Relaxed structures from a DFT study of O on N's site at the coherent twin boundary through the cations on (111) in TiN (Fm-3m)

They can include metastable forms and reference structures, such as a clean host or a free molecule. Learned potentials proposed many of the starting structures, and made any amorphous part.

A guest at one site (N125OTi126), relaxed in r2SCAN:
252
Lattice="8.9782 0 0 -4.4891 7.7754 0 0 0 34.3876" pbc="T T T"
Ti 4.489 0.867 1.148
Ti 0 3.459 1.143
Ti 2.995 3.454 1.148
Ti 5.983 3.454 1.148
Ti -1.494 6.046 1.143
Ti 1.494 6.046 1.143
Ti 1.495 0.863 1.151
Ti 7.483 0.863 1.151
Ti 4.489 6.049 1.151
N 0 1.729 2.365
N 2.996 1.73 2.364
N 5.982 1.73 2.364
N -1.494 4.321 2.367
N 1.494 4.321 2.367
N 4.489 4.316 2.364
N -2.992 6.911 2.365
N 0 6.909 2.367
N 2.992 6.911 2.365
Ti 0 0 3.591
Ti 2.987 0.007 3.577
Ti 5.991 0.007 3.577
Ti 1.5 2.584 3.577
Ti 4.489 2.592 3.589
Ti 7.478 2.584 3.577
Ti 0 5.184 3.617
Ti 3.002 5.184 3.577
Ti 5.976 5.184 3.577
N 1.497 0.864 4.823
N 4.489 0.862 4.822
N 7.482 0.864 4.823
N 0 3.459 4.816
N 2.991 3.457 4.822
N 5.987 3.457 4.822
N -1.494 6.046 4.816
N 1.494 6.046 4.816
N 4.489 6.047 4.823
Ti 2.985 1.724 6.046
Ti 5.993 1.724 6.046
Ti 0 1.796 5.979
Ti -1.502 4.316 6.049
Ti 1.502 4.316 6.049
Ti 4.489 4.328 6.046
Ti -2.934 6.878 5.979
Ti 0 6.918 6.049
Ti 2.934 6.878 5.979
O 0 0 7.201
N -1.487 2.58 7.234
N 1.487 2.58 7.234
N 4.489 2.592 7.229
N -2.998 5.197 7.234
N 0 5.184 7.231
N 2.998 5.197 7.234
N -1.511 7.773 7.234
N 1.511 7.773 7.234
Ti 4.489 0.866 8.525
Ti 0 3.45 8.525
Ti 2.994 3.455 8.525
Ti 5.984 3.455 8.525
Ti -1.501 6.05 8.525
Ti 1.501 6.05 8.525
Ti 1.518 0.876 8.566
Ti 7.46 0.876 8.566
Ti 4.489 6.023 8.566
N 0 0 9.785
N 2.994 0.006 9.824
N 5.984 0.006 9.824
N 1.502 2.59 9.824
N 4.489 2.592 9.825
N 7.476 2.59 9.824
N 0 5.184 9.821
N 2.997 5.179 9.824
N 5.981 5.179 9.824
Ti 0 1.721 11.004
Ti 2.997 1.73 11.017
Ti 5.982 1.73 11.017
Ti -1.499 4.318 11.008
Ti 1.499 4.318 11.008
Ti 4.489 4.315 11.017
Ti -2.999 6.915 11.004
Ti 0 6.914 11.008
Ti 2.999 6.915 11.004
N 1.495 0.863 12.231
N 4.489 0.864 12.234
N 7.483 0.863 12.231
N 0 3.456 12.227
N 2.992 3.456 12.234
N 5.986 3.456 12.234
N -1.496 6.047 12.227
N 1.496 6.047 12.227
N 4.489 6.049 12.231
Ti 0 0 13.472
Ti -1.496 2.593 13.47
Ti 1.496 2.593 13.47
Ti 4.489 2.592 13.471
Ti -2.991 5.183 13.47
Ti 0 5.184 13.472
Ti 2.991 5.183 13.47
Ti -1.495 7.774 13.47
Ti 1.495 7.774 13.47
N 0 1.727 14.682
N 2.992 1.727 14.683
N 5.986 1.727 14.683
N -1.496 4.32 14.682
N 1.496 4.32 14.682
N 4.489 4.32 14.683
N -2.993 6.912 14.682
N 0 6.911 14.682
N 2.993 6.912 14.682
Ti 1.496 0.864 15.899
Ti 4.489 0.863 15.898
Ti 7.482 0.864 15.899
Ti 0 3.455 15.895
Ti 2.992 3.456 15.898
Ti 5.986 3.456 15.898
Ti -1.497 6.048 15.895
Ti 1.497 6.048 15.895
Ti 4.489 6.048 15.899
N 0 0 17.123
N 2.993 0 17.123
N 5.986 0 17.123
N -1.496 2.592 17.123
N 1.496 2.592 17.123
N 4.489 2.592 17.123
N -2.992 5.184 17.123
N 0 5.184 17.123
N 2.992 5.184 17.123
Ti 0 1.728 18.348
Ti 2.993 1.728 18.349
Ti 5.985 1.728 18.349
Ti -1.497 4.319 18.349
Ti 1.497 4.319 18.349
Ti 4.489 4.319 18.349
Ti -2.993 6.911 18.348
Ti 0 6.912 18.349
Ti 2.993 6.911 18.348
N 1.497 0.864 19.563
N 4.489 0.864 19.564
N 7.482 0.864 19.563
N 0 3.456 19.564
N 2.993 3.456 19.564
N 5.985 3.456 19.564
N -1.496 6.047 19.564
N 1.496 6.047 19.564
N 4.489 6.047 19.563
Ti 0 0 20.777
Ti 2.993 0 20.777
Ti 5.986 0 20.777
Ti -1.496 2.592 20.777
Ti 1.496 2.592 20.777
Ti 4.489 2.592 20.776
Ti -2.992 5.184 20.777
Ti 0 5.184 20.776
Ti 2.992 5.184 20.777
N 0 1.728 22.015
N 2.993 1.728 22.015
N 5.985 1.728 22.015
N -1.497 4.32 22.015
N 1.497 4.32 22.015
N 4.489 4.32 22.015
N -2.993 6.911 22.015
N 0 6.912 22.015
N 2.993 6.911 22.015
Ti 1.496 0.864 23.236
Ti 4.489 0.864 23.237
Ti 7.482 0.864 23.236
Ti 0 3.456 23.236
Ti 2.993 3.456 23.237
Ti 5.985 3.456 23.237
Ti -1.497 6.048 23.236
Ti 1.497 6.048 23.236
Ti 4.489 6.048 23.236
N 0 0 24.423
N 2.993 0 24.423
N 5.986 0 24.423
N -1.496 2.592 24.423
N 1.496 2.592 24.423
N 4.489 2.592 24.423
N -2.993 5.184 24.423
N 0 5.184 24.423
N 2.993 5.184 24.423
Ti 0 1.728 25.716
Ti 2.993 1.728 25.716
Ti 5.986 1.728 25.716
Ti -1.496 4.32 25.716
Ti 1.496 4.32 25.716
Ti 4.489 4.32 25.716
Ti -2.993 6.911 25.716
Ti 0 6.911 25.716
Ti 2.993 6.911 25.716
N 0 0 27.011
N 2.993 0 27.011
N 5.985 0 27.011
N -1.497 2.592 27.011
N 1.497 2.592 27.011
N 4.489 2.592 27.011
N -2.993 5.183 27.011
N 0 5.184 27.011
N 2.993 5.183 27.011
Ti 1.496 0.864 28.202
Ti 4.489 0.864 28.202
Ti 7.482 0.864 28.202
Ti 0 3.455 28.201
Ti 2.993 3.456 28.202
Ti 5.985 3.456 28.202
Ti -1.497 6.048 28.201
Ti 1.497 6.048 28.201
Ti 4.489 6.048 28.202
N 0 1.728 29.421
N 2.993 1.728 29.42
N 5.985 1.728 29.42
N -1.496 4.32 29.42
N 1.496 4.32 29.42
N 4.489 4.319 29.42
N -2.992 6.911 29.421
N 0 6.911 29.42
N 2.992 6.911 29.421
Ti 0 0 30.654
Ti 2.993 0.001 30.656
Ti 5.985 0.001 30.656
Ti 1.498 2.591 30.656
Ti 4.489 2.592 30.653
Ti 7.481 2.591 30.656
Ti 0 5.184 30.658
Ti 2.994 5.183 30.656
Ti 5.985 5.183 30.656
N 1.496 0.864 31.872
N 4.489 0.864 31.872
N 7.483 0.864 31.872
N 0 3.455 31.871
N 2.992 3.456 31.872
N 5.986 3.456 31.872
N -1.497 6.048 31.871
N 1.497 6.048 31.871
N 4.489 6.048 31.872
Ti 0 1.73 33.088
Ti 2.993 1.728 33.09
Ti 5.986 1.728 33.09
Ti -1.494 4.321 33.092
Ti 1.494 4.321 33.092
Ti 4.489 4.32 33.09
Ti -2.991 6.91 33.088
Ti 0 6.909 33.092
Ti 2.991 6.91 33.088
N 0 0 34.31
N 2.993 0.001 34.314
N 5.985 0.001 34.314
N 1.497 2.591 34.314
N 4.489 2.592 34.311
N 7.481 2.591 34.314
N 0 5.184 34.312
N 2.993 5.183 34.314
N 5.985 5.183 34.314

A guest at one site (N125OTi126), relaxed in r2SCAN:
252
Lattice="8.9782 0 0 -4.4891 7.7754 0 0 0 34.3876" pbc="T T T"
Ti 4.483 0.875 1.136
Ti 7.488 0.875 1.136
Ti -0.007 3.445 1.136
Ti 3 3.445 1.136
Ti -1.509 6.047 1.136
Ti 4.502 6.047 1.136
Ti 1.496 0.864 1.174
Ti 5.985 3.456 1.165
Ti 1.496 6.048 1.186
N 0.006 1.725 2.38
N 2.987 1.725 2.38
N 5.985 1.726 2.365
N -1.495 4.321 2.365
N 1.496 4.324 2.363
N 4.488 4.321 2.365
N -2.993 6.918 2.38
N 0.003 6.909 2.363
N 2.989 6.909 2.363
Ti 1.496 2.673 3.538
Ti -1.426 7.735 3.538
Ti 4.419 7.735 3.538
Ti 5.985 0.018 3.596
Ti -1.486 2.586 3.583
Ti 4.478 2.586 3.583
Ti -2.993 5.196 3.583
Ti -0.015 5.175 3.596
Ti 3.008 5.175 3.596
O 1.496 0.864 4.819
N 4.471 0.866 4.823
N 7.5 0.866 4.823
N 0.008 3.439 4.823
N 2.985 3.439 4.823
N 5.985 3.456 4.815
N 1.496 6.048 4.82
N -1.507 6.063 4.823
N 4.5 6.063 4.823
Ti 5.985 1.711 6.018
Ti -1.482 4.328 6.018
Ti 1.496 4.311 6.04
Ti 4.474 4.328 6.018
Ti -0.008 6.916 6.04
Ti 3 6.916 6.04
Ti -0.07 1.768 6.098
Ti 3.063 1.768 6.098
Ti -2.993 6.83 6.098
N 0.007 0.004 7.222
N 2.986 0.004 7.222
N 5.985 -0.001 7.231
N 1.496 2.584 7.222
N 4.493 2.594 7.236
N 7.478 2.594 7.236
N 0.001 5.184 7.231
N 2.992 5.184 7.231
N 5.985 5.179 7.236
Ti 1.496 0.864 8.513
Ti 4.49 0.857 8.535
Ti 7.481 0.857 8.535
Ti 0.005 3.46 8.535
Ti 2.988 3.46 8.535
Ti 5.985 3.456 8.511
Ti -1.49 6.05 8.535
Ti 1.496 6.048 8.521
Ti 4.483 6.05 8.535
N 0.002 0.001 9.82
N 2.991 0.001 9.82
N -1.496 2.592 9.821
N 1.496 2.589 9.82
N 4.489 2.592 9.821
N -2.993 5.184 9.821
N 0.002 5.185 9.82
N 2.991 5.185 9.82
N 1.496 7.773 9.82
Ti 0.001 1.727 11.01
Ti 2.992 1.727 11.01
Ti 5.985 1.732 11.01
Ti -1.5 4.318 11.01
Ti 1.496 4.324 11.014
Ti 4.493 4.318 11.01
Ti -2.993 6.912 11.01
Ti 0.003 6.909 11.014
Ti 2.989 6.909 11.014
N 1.496 0.864 12.229
N 4.489 0.864 12.229
N 7.482 0.864 12.229
N 0 3.455 12.229
N 2.993 3.455 12.229
N 5.985 3.456 12.233
N -1.497 6.048 12.229
N 1.496 6.048 12.233
N 4.49 6.048 12.229
Ti 0.001 0 13.468
Ti 2.992 0 13.468
Ti 5.985 0 13.467
Ti -1.496 2.592 13.466
Ti 1.496 2.591 13.468
Ti 4.489 2.592 13.466
Ti -2.993 5.184 13.466
Ti 0 5.183 13.467
Ti 2.993 5.183 13.467
N -0.001 1.728 14.682
N 2.993 1.728 14.682
N 5.985 1.728 14.682
N -1.496 4.32 14.682
N 1.496 4.32 14.682
N 4.489 4.32 14.682
N -2.993 6.911 14.682
N 0 6.911 14.682
N 2.993 6.911 14.682
Ti 1.496 0.864 15.898
Ti 4.489 0.864 15.898
Ti 7.482 0.864 15.898
Ti 0 3.455 15.898
Ti 2.993 3.455 15.898
Ti 5.985 3.456 15.898
Ti -1.497 6.048 15.898
Ti 1.496 6.048 15.899
Ti 4.489 6.048 15.898
N 0 0 17.122
N 2.993 0 17.122
N 5.985 0 17.122
N -1.496 2.592 17.122
N 1.496 2.592 17.122
N 4.489 2.592 17.122
N -2.993 5.184 17.122
N 0 5.183 17.122
N 2.993 5.183 17.122
Ti 0 1.728 18.347
Ti 2.993 1.728 18.347
Ti 5.985 1.727 18.347
Ti -1.496 4.32 18.347
Ti 1.496 4.32 18.347
Ti 4.489 4.32 18.347
Ti -2.993 6.911 18.347
Ti 0 6.911 18.347
Ti 2.993 6.911 18.347
N 1.496 0.864 19.563
N 4.489 0.864 19.563
N 7.482 0.864 19.563
N 0 3.456 19.563
N 2.993 3.456 19.563
N 5.985 3.456 19.563
N -1.496 6.048 19.563
N 1.496 6.048 19.563
N 4.489 6.048 19.563
Ti 0 0 20.777
Ti 2.993 0 20.777
Ti 5.985 0 20.777
Ti -1.496 2.592 20.777
Ti 1.496 2.592 20.777
Ti 4.489 2.592 20.777
Ti -2.993 5.184 20.777
Ti 0 5.183 20.777
Ti 2.993 5.183 20.777
N 0 1.728 22.015
N 2.993 1.728 22.015
N 5.985 1.728 22.015
N -1.496 4.32 22.015
N 1.496 4.32 22.015
N 4.489 4.32 22.015
N -2.993 6.912 22.015
N 0 6.911 22.015
N 2.993 6.911 22.015
Ti 1.496 0.864 23.235
Ti 4.489 0.864 23.235
Ti 7.482 0.864 23.235
Ti 0 3.456 23.235
Ti 2.993 3.456 23.235
Ti 5.985 3.456 23.234
Ti -1.496 6.047 23.235
Ti 1.496 6.048 23.235
Ti 4.489 6.047 23.235
N 0 0 24.423
N 2.993 0 24.423
N 5.985 0 24.423
N -1.497 2.592 24.423
N 1.496 2.592 24.423
N 4.489 2.592 24.423
N -2.993 5.183 24.423
N 0 5.184 24.423
N 2.993 5.184 24.423
Ti 0 1.728 25.717
Ti 2.993 1.728 25.717
Ti 5.985 1.728 25.717
Ti -1.496 4.32 25.717
Ti 1.496 4.319 25.717
Ti 4.489 4.32 25.717
Ti -2.993 6.912 25.717
Ti 0 6.912 25.717
Ti 2.993 6.912 25.717
N -0.001 0 27.012
N 2.993 0 27.012
N 5.985 0 27.011
N -1.497 2.592 27.011
N 1.496 2.592 27.012
N 4.489 2.592 27.011
N -2.993 5.183 27.011
N 0 5.184 27.011
N 2.993 5.184 27.011
Ti 1.496 0.864 28.195
Ti 4.49 0.865 28.201
Ti 7.481 0.865 28.201
Ti -0.002 3.456 28.201
Ti 2.994 3.456 28.201
Ti 5.985 3.456 28.198
Ti -1.497 6.046 28.201
Ti 1.496 6.048 28.198
Ti 4.489 6.046 28.201
N 0.002 1.727 29.419
N 2.991 1.727 29.419
N 5.985 1.727 29.42
N -1.496 4.32 29.42
N 1.496 4.319 29.419
N 4.489 4.32 29.42
N -2.993 6.914 29.419
N -0.001 6.912 29.419
N 2.993 6.912 29.419
Ti -1.497 2.592 30.655
Ti 1.496 2.594 30.658
Ti 4.49 2.592 30.655
Ti -2.993 5.183 30.655
Ti 0.003 5.185 30.659
Ti 2.99 5.185 30.659
Ti -1.495 7.774 30.658
Ti 1.496 7.772 30.659
Ti 4.487 7.774 30.658
N 1.496 0.864 31.866
N 4.489 0.865 31.873
N 7.482 0.865 31.873
N -0.001 3.455 31.873
N 2.994 3.455 31.873
N 5.985 3.456 31.87
N -1.498 6.047 31.873
N 1.496 6.048 31.869
N 4.49 6.047 31.873
Ti 0.006 1.725 33.09
Ti 2.987 1.725 33.09
Ti 5.985 1.729 33.089
Ti -1.498 4.319 33.089
Ti 1.496 4.325 33.081
Ti 4.491 4.319 33.089
Ti -2.993 6.918 33.09
Ti 0.004 6.909 33.081
Ti 2.988 6.909 33.081
N 0 0 34.312
N 2.993 0 34.312
N 1.496 2.592 34.312
N 4.493 2.594 34.308
N 7.478 2.594 34.308
N 0.004 5.186 34.315
N 2.988 5.186 34.315
N 5.985 5.179 34.308
N 1.496 7.77 34.315

A guest at one site (N125OTi126), relaxed in r2SCAN:
252
Lattice="8.9782 0 0 -4.4891 7.7754 0 0 0 34.3876" pbc="T T T"
Ti 1.432 0.827 1.094
Ti 4.553 0.827 1.094
Ti 2.993 3.53 1.094
Ti 7.482 0.876 1.162
Ti 0.01 3.45 1.153
Ti 5.975 3.45 1.153
Ti 1.486 6.041 1.162
Ti 4.5 6.041 1.162
Ti -1.496 6.059 1.153
N 0.015 1.727 2.368
O 2.993 1.728 2.371
N 5.971 1.727 2.368
N -1.496 4.32 2.369
N 1.504 4.307 2.368
N 4.481 4.307 2.368
N -2.986 6.924 2.368
N -0.007 6.924 2.368
N 2.993 6.911 2.373
Ti 0.013 0.008 3.583
Ti 5.972 0.008 3.583
Ti 1.431 2.629 3.637
Ti 4.554 2.629 3.637
Ti 7.482 2.577 3.576
Ti 0.012 5.191 3.576
Ti 2.993 5.168 3.583
Ti 5.973 5.191 3.576
Ti -1.496 7.7 3.637
N 1.5 0.866 4.815
N 4.486 0.866 4.815
N 7.482 0.865 4.824
N -0.001 3.456 4.824
N 2.993 3.452 4.815
N 5.987 3.456 4.824
N -1.496 6.046 4.824
N 1.496 6.047 4.824
N 4.49 6.047 4.824
Ti 2.993 1.728 6.02
Ti -1.496 4.32 6.003
Ti 2.993 6.911 6.032
Ti 0.004 1.721 6.054
Ti 5.981 1.721 6.054
Ti 1.504 4.319 6.054
Ti 4.481 4.319 6.054
Ti -2.996 6.918 6.054
Ti 0.004 6.918 6.054
N 2.993 0 7.234
N -1.496 2.593 7.232
N 1.496 2.592 7.234
N 4.49 2.592 7.234
N -2.992 5.183 7.232
N -0.001 5.183 7.232
N 2.993 5.186 7.238
N 1.499 7.774 7.238
N 4.487 7.774 7.238
Ti 1.5 0.866 8.529
Ti 4.486 0.866 8.529
Ti 7.482 0.863 8.53
Ti -0.005 3.458 8.532
Ti 2.993 3.452 8.529
Ti 5.99 3.458 8.532
Ti -1.496 6.042 8.532
Ti 1.497 6.048 8.53
Ti 4.488 6.048 8.53
N -0.001 0 9.824
N 5.986 0 9.824
N 1.495 2.593 9.822
N 4.491 2.593 9.822
N 7.482 2.59 9.822
N 0.002 5.185 9.822
N 2.993 5.184 9.824
N 5.984 5.185 9.822
N -1.496 7.774 9.822
Ti 0 1.728 11.006
Ti 2.993 1.728 11.014
Ti 5.985 1.728 11.006
Ti -1.496 4.32 11.011
Ti 1.497 4.319 11.006
Ti 4.489 4.319 11.006
Ti -2.992 6.912 11.006
Ti 0 6.912 11.006
Ti 2.993 6.911 11.014
N 1.495 0.863 12.23
N 4.49 0.863 12.23
N 7.482 0.865 12.23
N 0 3.455 12.23
N 2.993 3.457 12.23
N 5.985 3.455 12.23
N -1.496 6.048 12.23
N 1.496 6.047 12.23
N 4.49 6.047 12.23
Ti 0.001 0.001 13.469
Ti 2.993 0 13.469
Ti 5.985 0.001 13.469
Ti -1.496 2.591 13.469
Ti 1.496 2.592 13.469
Ti 4.49 2.592 13.469
Ti -2.994 5.184 13.469
Ti 0.001 5.184 13.469
Ti 2.993 5.183 13.469
N 0 1.728 14.682
N 2.993 1.728 14.68
N 5.985 1.728 14.682
N -1.496 4.32 14.68
N 1.496 4.32 14.682
N 4.489 4.32 14.682
N -2.993 6.911 14.682
N 0 6.911 14.682
N 2.993 6.911 14.68
Ti 1.497 0.864 15.896
Ti 4.489 0.864 15.896
Ti 7.482 0.863 15.897
Ti -0.001 3.456 15.896
Ti 2.993 3.455 15.896
Ti 5.986 3.456 15.896
Ti -1.496 6.047 15.896
Ti 1.497 6.048 15.897
Ti 4.489 6.048 15.897
N 0 0 17.122
N 2.993 0 17.122
N 5.986 0 17.122
N -1.496 2.592 17.122
N 1.497 2.592 17.122
N 4.489 2.592 17.122
N -2.993 5.183 17.122
N 0 5.183 17.122
N 2.993 5.184 17.122
Ti 0 1.728 18.347
Ti 2.993 1.728 18.348
Ti 5.986 1.728 18.347
Ti -1.496 4.32 18.348
Ti 1.496 4.32 18.347
Ti 4.489 4.32 18.347
Ti -2.993 6.911 18.347
Ti 0 6.911 18.347
Ti 2.993 6.911 18.348
N 1.496 0.864 19.562
N 4.489 0.864 19.562
N 7.482 0.864 19.562
N 0 3.456 19.562
N 2.993 3.456 19.562
N 5.985 3.456 19.562
N -1.496 6.048 19.562
N 1.496 6.048 19.562
N 4.489 6.048 19.562
Ti 0 0 20.775
Ti 2.993 0 20.775
Ti 5.985 0 20.775
Ti -1.496 2.592 20.775
Ti 1.496 2.592 20.775
Ti 4.489 2.592 20.775
Ti -2.993 5.184 20.775
Ti 0 5.184 20.775
Ti 2.993 5.183 20.775
N 0 1.728 22.014
N 2.993 1.728 22.014
N 5.985 1.728 22.014
N -1.496 4.32 22.014
N 1.496 4.32 22.014
N 4.489 4.32 22.014
N -2.993 6.911 22.014
N 0 6.911 22.014
N 2.993 6.911 22.014
Ti 1.496 0.864 23.235
Ti 4.49 0.864 23.235
Ti 7.482 0.864 23.235
Ti 0 3.455 23.235
Ti 2.993 3.456 23.235
Ti 5.985 3.455 23.235
Ti -1.496 6.048 23.235
Ti 1.496 6.048 23.235
Ti 4.489 6.048 23.235
N 0.001 0 24.422
N 2.993 0 24.421
N 5.985 0 24.422
N -1.496 2.592 24.421
N 1.496 2.592 24.421
N 4.489 2.592 24.421
N -2.993 5.184 24.421
N 0 5.184 24.421
N 2.993 5.183 24.422
Ti 0 1.728 25.714
Ti 2.993 1.728 25.713
Ti 5.986 1.728 25.714
Ti -1.496 4.32 25.712
Ti 1.496 4.32 25.714
Ti 4.489 4.32 25.714
Ti -2.993 6.911 25.714
Ti 0 6.911 25.714
Ti 2.993 6.911 25.714
N 0.001 0 27.009
N 2.993 0.001 27.008
N 5.985 0 27.009
N -1.496 2.591 27.01
N 1.497 2.591 27.008
N 4.488 2.591 27.008
N -2.993 5.184 27.01
N 0 5.184 27.01
N 2.993 5.183 27.009
Ti 1.496 0.864 28.199
Ti 4.49 0.864 28.199
Ti 7.482 0.858 28.204
Ti -0.001 3.456 28.198
Ti 2.993 3.456 28.199
Ti 5.986 3.456 28.198
Ti -1.496 6.047 28.198
Ti 1.501 6.05 28.204
Ti 4.484 6.05 28.204
N 0 1.729 29.42
N 2.993 1.728 29.414
N 5.985 1.729 29.42
N -1.496 4.32 29.416
N 1.495 4.319 29.42
N 4.49 4.319 29.42
N -2.991 6.911 29.42
N -0.002 6.911 29.42
N 2.993 6.911 29.415
Ti 2.993 5.192 30.647
Ti 1.504 7.771 30.647
Ti 4.482 7.771 30.647
Ti 2.993 0.005 30.658
Ti -1.496 2.594 30.655
Ti 1.5 2.59 30.658
Ti 4.485 2.59 30.658
Ti -2.991 5.183 30.655
Ti -0.002 5.183 30.655
N 1.497 0.864 31.869
N 4.488 0.864 31.869
N 7.482 0.861 31.874
N -0.004 3.458 31.867
N 2.993 3.455 31.869
N 5.99 3.458 31.867
N -1.496 6.043 31.867
N 1.499 6.049 31.874
N 4.486 6.049 31.874
Ti 0.007 1.737 33.079
Ti 2.993 1.728 33.108
Ti 5.979 1.737 33.079
Ti -1.496 4.32 33.095
Ti 1.492 4.309 33.079
Ti 4.494 4.309 33.079
Ti -2.982 6.913 33.079
Ti -0.011 6.913 33.079
Ti 2.993 6.911 33.122
N 2.993 0.005 34.322
N -1.496 2.592 34.312
N 1.501 2.589 34.322
N 4.484 2.589 34.322
N -2.992 5.183 34.312
N 0 5.183 34.312
N 2.993 5.189 34.311
N 1.501 7.773 34.311
N 4.485 7.773 34.311
